Relaxed point defects in RuMo3TaTi2 (Pnma)

Each is one defect in a periodic cell, named by the atoms that it adds and removes. Nearby atoms may have rearranged, and its site needn't be the most stable one. Unless it was free, the lattice is the bulk crystal's, which may come from another functional.

One Ti vacancy (Mo48Ru16Ta16Ti31), relaxed in r2SCAN:
111
Lattice="6.2939 -6.2889 0 12.5878 0 0 25.1756 0 22.0962" pbc="T T T"
Mo 8.653 -3.934 0.848
Mo 2.359 -0.789 0.85
Ta 5.472 -3.934 0.853
Ta 11.766 -3.934 0.855
Mo 14.947 -3.933 0.851
Ta 5.473 -0.789 0.856
Mo 8.653 -0.789 0.853
Ta 11.767 -0.789 0.853
Mo 10.177 -5.507 2.381
Mo 13.383 -5.507 2.377
Mo 16.472 -5.507 2.382
Mo 19.676 -5.507 2.374
Mo 7.089 -2.363 2.376
Mo 10.177 -2.363 2.382
Mo 13.382 -2.363 2.376
Mo 16.471 -2.363 2.381
Ti 8.633 -3.937 4.017
Ti 11.784 -3.936 4.013
Ti 14.926 -3.937 4.017
Ti 18.079 -3.937 4.012
Ti 5.491 -0.793 4.013
Ti 8.633 -0.793 4.019
Ti 11.786 -0.792 4.012
Ti 14.927 -0.792 4.015
Ru 13.353 -5.511 5.528
Ru 16.5 -5.511 5.529
Ru 19.647 -5.51 5.528
Ru 22.794 -5.511 5.525
Ru 10.206 -2.366 5.53
Ru 13.353 -2.367 5.529
Ru 16.5 -2.366 5.526
Ru 19.647 -2.366 5.529
Ti 14.928 -3.941 7.037
Ti 18.07 -3.94 7.037
Ti 21.222 -3.94 7.038
Ti 24.363 -3.941 7.036
Ti 11.781 -0.794 7.038
Ti 14.931 -0.796 7.037
Ti 18.071 -0.797 7.034
Ti 21.226 -0.796 7.043
Mo 16.522 -5.509 8.685
Mo 19.616 -5.512 8.667
Mo 22.817 -5.515 8.675
Mo 25.909 -5.515 8.67
Mo 13.322 -2.375 8.67
Mo 16.523 -2.371 8.678
Mo 19.615 -2.369 8.672
Mo 22.816 -2.376 8.686
Mo 18.085 -3.956 10.201
Ta 21.203 -3.941 10.202
Mo 24.38 -3.932 10.195
Ta 27.496 -3.947 10.202
Ta 14.901 -0.8 10.194
Mo 18.087 -0.8 10.19
Ta 21.224 -0.801 10.2
Mo 24.395 -0.8 10.188
Ta 29.155 -5.56 11.944
Mo 19.625 -5.54 11.899
Ta 22.823 -5.503 11.906
Mo 25.953 -5.511 11.899
Ta 16.529 -2.386 11.912
Mo 19.663 -2.379 11.899
Mo 25.922 -2.364 11.919
Ta 22.869 -2.339 11.954
Mo 30.737 -3.974 13.441
Mo 21.221 -3.94 13.448
Mo 24.432 -3.935 13.426
Mo 27.526 -3.939 13.431
Mo 18.119 -0.802 13.414
Mo 21.202 -0.797 13.433
Mo 27.455 -0.777 13.431
Ti 29.127 -5.529 15.05
Mo 32.259 -5.506 14.956
Ti 25.945 -2.339 15.041
Ti 22.824 -5.501 15.059
Ti 25.979 -5.491 15.053
Ti 19.678 -2.353 15.057
Ti 29.1 -2.369 15.058
Ti 22.83 -2.343 15.056
Ru 30.698 -3.936 16.547
Ru 33.829 -3.94 16.544
Ru 24.421 -0.766 16.547
Ru 27.537 -0.779 16.547
Ru 24.395 -3.913 16.552
Ru 27.548 -3.927 16.561
Ru 21.267 -0.789 16.559
Ru 30.69 -0.786 16.559
Ti 29.118 -5.494 18.073
Ti 32.268 -5.496 18.072
Ti 35.418 -5.501 18.075
Ti 38.557 -5.502 18.077
Ti 25.977 -2.364 18.074
Ti 29.123 -2.355 18.078
Ti 32.263 -2.354 18.077
Ti 35.419 -2.354 18.083
Mo 27.577 -3.931 19.707
Mo 30.667 -3.93 19.701
Mo 33.871 -3.929 19.697
Mo 36.961 -3.93 19.709
Mo 24.374 -0.785 19.704
Mo 27.576 -0.786 19.697
Mo 30.667 -0.785 19.713
Mo 33.872 -0.785 19.705
Ta 32.281 -5.504 21.225
Mo 35.394 -5.505 21.234
Ta 38.574 -5.505 21.232
Mo 41.689 -5.504 21.234
Mo 29.101 -2.359 21.236
Ta 32.28 -2.36 21.229
Mo 35.393 -2.36 21.236
Ta 38.574 -2.359 21.228

One Ta vacancy (Mo48Ru16Ta15Ti32), relaxed in r2SCAN:
111
Lattice="6.2939 -6.2889 0 12.5878 0 0 25.1756 0 22.0962" pbc="T T T"
Ta 5.477 -3.931 0.859
Mo 8.657 -3.931 0.858
Ta 11.771 -3.93 0.86
Mo 14.951 -3.931 0.855
Mo 2.363 -0.786 0.858
Ta 5.477 -0.786 0.86
Mo 8.657 -0.786 0.855
Ta 11.771 -0.786 0.859
Mo 10.183 -5.503 2.388
Mo 13.388 -5.503 2.381
Mo 16.477 -5.503 2.386
Mo 19.682 -5.503 2.383
Mo 7.095 -2.359 2.381
Mo 10.183 -2.358 2.387
Mo 13.389 -2.358 2.381
Mo 16.477 -2.359 2.387
Ti 8.639 -3.929 4.029
Ti 11.793 -3.93 4.018
Ti 14.935 -3.931 4.022
Ti 18.086 -3.931 4.019
Ti 5.499 -0.787 4.018
Ti 8.641 -0.785 4.022
Ti 11.792 -0.785 4.019
Ti 14.933 -0.787 4.029
Ru 13.362 -5.503 5.533
Ru 16.511 -5.503 5.53
Ru 19.659 -5.503 5.54
Ru 22.803 -5.503 5.532
Ru 10.216 -2.36 5.533
Ru 13.363 -2.357 5.532
Ru 16.51 -2.357 5.533
Ru 19.657 -2.36 5.532
Ti 14.941 -3.928 7.044
Ti 18.085 -3.93 7.042
Ti 24.379 -3.926 7.042
Ti 11.791 -0.787 7.042
Ti 18.085 -0.79 7.042
Ti 21.235 -0.788 7.044
Ti 21.23 -3.928 7.064
Ti 14.936 -0.788 7.064
Mo 16.539 -5.503 8.678
Mo 19.645 -5.503 8.697
Mo 22.851 -5.503 8.669
Mo 25.917 -5.503 8.679
Mo 13.336 -2.358 8.673
Mo 19.63 -2.359 8.673
Mo 22.834 -2.373 8.692
Mo 16.54 -2.343 8.692
Ta 21.264 -3.978 10.242
Mo 24.383 -3.953 10.202
Mo 18.118 -3.921 10.195
Ta 27.502 -3.913 10.189
Mo 18.089 -0.764 10.202
Ta 21.208 -0.804 10.189
Mo 24.412 -0.796 10.195
Ta 14.97 -0.739 10.242
Mo 19.654 -5.503 11.904
Mo 25.928 -5.503 11.877
Ta 29.128 -5.503 11.912
Ta 16.558 -2.356 11.904
Mo 19.664 -2.361 11.908
Ta 22.852 -2.361 11.904
Mo 25.958 -2.356 11.908
Mo 21.277 -4.005 13.374
Mo 24.374 -3.999 13.376
Mo 27.497 -3.906 13.422
Mo 30.739 -3.906 13.43
Mo 21.203 -0.811 13.422
Mo 24.445 -0.811 13.43
Mo 18.08 -0.718 13.376
Mo 27.571 -0.711 13.374
Ti 25.957 -5.503 15.036
Ti 29.111 -5.503 15.047
Ti 22.819 -2.387 15.043
Ti 29.113 -2.329 15.043
Ti 22.828 -5.503 15.121
Ti 32.283 -5.503 15.051
Ti 19.677 -2.356 15.063
Ti 25.971 -2.361 15.063
Ru 24.402 -3.929 16.555
Ru 27.544 -3.927 16.557
Ru 30.694 -3.927 16.554
Ru 33.838 -3.928 16.557
Ru 21.25 -0.789 16.557
Ru 24.4 -0.789 16.554
Ru 27.544 -0.789 16.557
Ru 30.696 -0.788 16.555
Ti 29.121 -5.503 18.07
Ti 32.258 -5.503 18.078
Ti 35.415 -5.503 18.091
Ti 38.561 -5.503 18.072
Ti 25.968 -2.358 18.083
Ti 29.121 -2.362 18.073
Ti 32.262 -2.358 18.083
Ti 35.415 -2.355 18.073
Mo 27.578 -3.931 19.705
Mo 30.667 -3.931 19.711
Mo 33.871 -3.93 19.704
Mo 36.961 -3.93 19.709
Mo 24.373 -0.786 19.711
Mo 27.577 -0.787 19.704
Mo 30.667 -0.786 19.709
Mo 33.872 -0.786 19.705
Ta 32.284 -5.503 21.235
Mo 35.397 -5.503 21.242
Ta 38.577 -5.503 21.233
Mo 41.691 -5.503 21.238
Mo 29.102 -2.358 21.239
Ta 32.283 -2.358 21.233
Mo 35.396 -2.359 21.239
Ta 38.577 -2.359 21.233

One Mo vacancy (Mo47Ru16Ta16Ti32), relaxed in r2SCAN:
111
Lattice="6.2939 -6.2889 0 12.5878 0 0 25.1756 0 22.0962" pbc="T T T"
Ta 5.481 -3.93 0.864
Mo 8.662 -3.93 0.858
Ta 11.776 -3.931 0.863
Mo 14.955 -3.931 0.858
Mo 2.368 -0.787 0.858
Ta 5.482 -0.785 0.863
Mo 8.661 -0.786 0.858
Ta 11.775 -0.787 0.864
Mo 10.187 -5.503 2.39
Mo 13.392 -5.503 2.382
Mo 16.481 -5.503 2.391
Mo 19.684 -5.503 2.381
Mo 7.097 -2.358 2.386
Mo 10.186 -2.359 2.389
Mo 13.391 -2.359 2.386
Mo 16.48 -2.358 2.389
Ti 8.647 -3.926 4.021
Ti 11.797 -3.933 4.019
Ti 14.934 -3.933 4.022
Ti 18.083 -3.925 4.02
Ti 5.503 -0.784 4.019
Ti 8.64 -0.784 4.022
Ti 11.789 -0.792 4.02
Ti 14.941 -0.791 4.021
Ru 13.367 -5.503 5.538
Ru 16.523 -5.503 5.543
Ru 19.656 -5.503 5.523
Ru 22.796 -5.503 5.539
Ru 10.218 -2.358 5.534
Ru 16.512 -2.359 5.534
Ru 19.659 -2.37 5.544
Ru 13.365 -2.347 5.544
Ti 14.955 -3.922 7.04
Ti 21.228 -3.946 7.044
Ti 24.374 -3.921 7.039
Ti 14.934 -0.771 7.044
Ti 18.08 -0.796 7.039
Ti 21.249 -0.794 7.04
Ti 18.102 -3.945 7.051
Ti 11.808 -0.772 7.051
Mo 16.563 -5.503 8.681
Mo 22.848 -5.503 8.667
Mo 25.921 -5.503 8.684
Mo 13.321 -2.355 8.669
Mo 16.526 -2.351 8.662
Mo 19.615 -2.362 8.669
Mo 22.82 -2.365 8.662
Ta 21.169 -3.967 10.149
Ta 14.875 -0.749 10.149
Mo 18.111 -3.946 10.17
Mo 24.38 -3.923 10.195
Ta 27.511 -3.918 10.188
Mo 18.086 -0.794 10.195
Ta 21.217 -0.799 10.188
Mo 24.404 -0.771 10.17
Mo 19.644 -5.503 11.903
Ta 22.816 -5.503 11.894
Mo 25.954 -5.503 11.907
Ta 29.142 -5.503 11.901
Ta 16.546 -2.355 11.892
Mo 19.66 -2.371 11.898
Ta 22.84 -2.361 11.892
Mo 25.954 -2.346 11.898
Mo 21.227 -3.925 13.409
Mo 24.429 -3.932 13.423
Mo 27.521 -3.931 13.42
Mo 30.722 -3.925 13.422
Mo 18.135 -0.785 13.423
Mo 21.227 -0.786 13.42
Mo 24.428 -0.791 13.422
Mo 27.521 -0.791 13.409
Ti 22.821 -5.503 15.05
Ti 25.975 -5.503 15.063
Ti 29.116 -5.503 15.054
Ti 32.267 -5.503 15.055
Ti 19.684 -2.357 15.057
Ti 22.825 -2.359 15.056
Ti 25.978 -2.36 15.057
Ti 29.118 -2.358 15.056
Ru 24.402 -3.931 16.565
Ru 27.549 -3.931 16.568
Ru 30.696 -3.931 16.564
Ru 33.842 -3.931 16.564
Ru 21.255 -0.786 16.568
Ru 24.402 -0.786 16.564
Ru 27.548 -0.786 16.564
Ru 30.696 -0.786 16.565
Ti 29.125 -5.503 18.077
Ti 32.265 -5.503 18.082
Ti 35.417 -5.503 18.075
Ti 38.559 -5.503 18.082
Ti 25.972 -2.358 18.081
Ti 29.124 -2.358 18.077
Ti 32.266 -2.359 18.081
Ti 35.418 -2.359 18.077
Mo 27.582 -3.93 19.712
Mo 30.671 -3.931 19.717
Mo 33.875 -3.931 19.711
Mo 36.963 -3.93 19.716
Mo 24.377 -0.786 19.717
Mo 27.581 -0.786 19.711
Mo 30.67 -0.786 19.716
Mo 33.876 -0.786 19.712
Ta 32.288 -5.503 21.24
Mo 35.401 -5.503 21.241
Ta 38.581 -5.503 21.237
Mo 41.695 -5.503 21.242
Mo 29.108 -2.358 21.244
Ta 32.288 -2.358 21.238
Mo 35.401 -2.358 21.244
Ta 38.582 -2.359 21.238

One Ru vacancy (Mo48Ru15Ta16Ti32), relaxed in r2SCAN:
111
Lattice="6.2939 -6.2889 0 12.5878 0 0 25.1756 0 22.0962" pbc="T T T"
Ta 5.473 -3.927 0.867
Mo 8.658 -3.928 0.862
Ta 11.77 -3.931 0.863
Mo 14.949 -3.931 0.857
Mo 2.364 -0.789 0.862
Ta 5.476 -0.785 0.863
Mo 8.656 -0.785 0.857
Ta 11.767 -0.789 0.867
Mo 10.17 -5.503 2.396
Mo 13.386 -5.503 2.379
Mo 16.483 -5.503 2.395
Mo 19.676 -5.503 2.363
Mo 7.09 -2.368 2.39
Mo 10.179 -2.36 2.394
Mo 16.473 -2.357 2.394
Mo 13.384 -2.348 2.39
Ti 8.627 -3.94 4.039
Ti 11.787 -3.928 4.009
Ti 14.933 -3.928 4.011
Ti 18.09 -3.938 4.03
Ti 5.493 -0.789 4.009
Ti 8.639 -0.788 4.011
Ti 11.796 -0.779 4.03
Ti 14.92 -0.777 4.039
Ru 13.361 -5.503 5.525
Ru 16.489 -5.503 5.521
Ru 22.82 -5.503 5.522
Ru 10.214 -2.358 5.522
Ru 13.361 -2.377 5.525
Ru 16.508 -2.358 5.522
Ru 19.655 -2.34 5.525
Ti 14.943 -3.928 7.039
Ti 18.091 -3.94 7.008
Ti 21.229 -3.938 7.017
Ti 24.373 -3.928 7.036
Ti 11.797 -0.777 7.008
Ti 14.935 -0.779 7.017
Ti 18.079 -0.789 7.036
Ti 21.237 -0.789 7.039
Mo 16.548 -5.503 8.656
Mo 19.63 -5.503 8.68
Mo 22.822 -5.503 8.657
Mo 25.92 -5.503 8.664
Mo 16.539 -2.36 8.659
Mo 19.628 -2.368 8.652
Mo 22.833 -2.356 8.659
Mo 13.334 -2.348 8.652
Mo 18.099 -3.927 10.187
Ta 21.22 -3.927 10.181
Mo 24.398 -3.931 10.19
Ta 27.509 -3.931 10.185
Ta 14.926 -0.79 10.181
Mo 18.104 -0.785 10.19
Ta 21.215 -0.785 10.185
Mo 24.393 -0.789 10.187
Mo 19.666 -5.503 11.898
Ta 22.846 -5.503 11.904
Mo 25.96 -5.503 11.905
Ta 29.14 -5.503 11.905
Ta 16.553 -2.358 11.903
Mo 19.667 -2.357 11.9
Ta 22.847 -2.359 11.903
Mo 25.961 -2.359 11.9
Mo 21.23 -3.93 13.424
Mo 24.435 -3.931 13.43
Mo 27.524 -3.93 13.425
Mo 30.729 -3.93 13.429
Mo 18.141 -0.786 13.43
Mo 21.23 -0.786 13.425
Mo 24.435 -0.786 13.429
Mo 27.524 -0.787 13.424
Ti 22.826 -5.503 15.061
Ti 25.978 -5.503 15.065
Ti 29.12 -5.503 15.061
Ti 32.272 -5.503 15.062
Ti 19.684 -2.358 15.064
Ti 22.826 -2.358 15.058
Ti 25.978 -2.358 15.064
Ti 29.12 -2.358 15.058
Ru 24.403 -3.93 16.571
Ru 27.55 -3.93 16.574
Ru 30.697 -3.931 16.571
Ru 33.844 -3.931 16.574
Ru 21.256 -0.786 16.574
Ru 24.403 -0.786 16.571
Ru 27.55 -0.786 16.574
Ru 30.696 -0.786 16.571
Ti 29.123 -5.503 18.08
Ti 32.265 -5.503 18.086
Ti 35.418 -5.503 18.08
Ti 38.559 -5.503 18.083
Ti 25.971 -2.358 18.084
Ti 29.123 -2.358 18.082
Ti 32.265 -2.359 18.084
Ti 35.417 -2.358 18.082
Mo 27.578 -3.93 19.714
Mo 30.667 -3.93 19.721
Mo 33.873 -3.931 19.716
Mo 36.961 -3.93 19.719
Mo 24.373 -0.786 19.721
Mo 27.579 -0.786 19.716
Mo 30.667 -0.786 19.719
Mo 33.872 -0.786 19.714
Ta 32.284 -5.503 21.241
Mo 35.397 -5.503 21.244
Ta 38.576 -5.503 21.235
Mo 41.691 -5.503 21.244
Mo 29.102 -2.359 21.247
Ta 32.282 -2.358 21.24
Mo 35.396 -2.358 21.247
Ta 38.576 -2.359 21.24
